Relaxed point defects in AgZrIn2Th4 (I4/mcm)

Each is one defect in a periodic cell, named by the atoms that it adds and removes. Nearby atoms may have rearranged, and its site needn't be the most stable one. Unless it was free, the lattice is the bulk crystal's, which may come from another functional.

One In vacancy (Ag6In11Th24Zr6), relaxed in r2SCAN:
47
Lattice="-6.1781 6.1781 8.6806 6.1781 6.1781 8.6806 0 24.7124 17.3612" pbc="T T T"
Th -1.024 2.759 2.962
Zr -0.039 6.065 4.422
Zr 0.055 6.226 7.256
Th 3.472 7.343 8.679
In -1.86 8.14 8.679
Th 1.089 9.68 8.679
Ag -0.024 12.409 10.075
Th 1.004 15.095 11.456
Th -0.976 9.584 11.598
In -4.254 10.364 11.641
Th 2.754 11.346 11.567
Th -2.724 13.253 11.727
Ag 0.044 12.356 12.997
Th -1.024 15.116 14.397
In 1.924 16.542 14.399
Th -2.771 11.27 14.535
Th 2.79 13.316 14.488
In -4.261 14.254 14.482
Ag -0.067 12.409 15.877
Zr 0.277 18.67 15.909
Th 1.04 15.129 17.36
In -1.772 16.758 17.36
Th 3.432 17.474 17.36
Th -3.32 19.632 17.36
Th 2.835 20.726 17.36
Th -0.688 21.859 17.36
Zr 0.277 18.67 18.811
Ag -0.067 24.765 18.843
In 4.236 22.713 20.098
Th 1.026 21.96 20.242
Th -2.771 23.626 20.185
Th 2.79 25.672 20.232
In -1.869 20.404 20.262
Zr 6.139 24.599 21.617
Ag 0.044 24.713 21.723
Th -2.724 25.609 22.993
Th -0.976 21.94 23.122
In 4.31 26.582 23.139
Th 2.754 23.702 23.153
Th 1.004 27.452 23.264
In -1.942 28.891 23.303
Ag -0.024 24.765 24.645
In 1.961 28.995 26.041
Th -3.556 30.101 26.041
Zr 0.055 30.939 27.464
In 1.918 32.788 28.919
Th 1.026 34.316 31.839
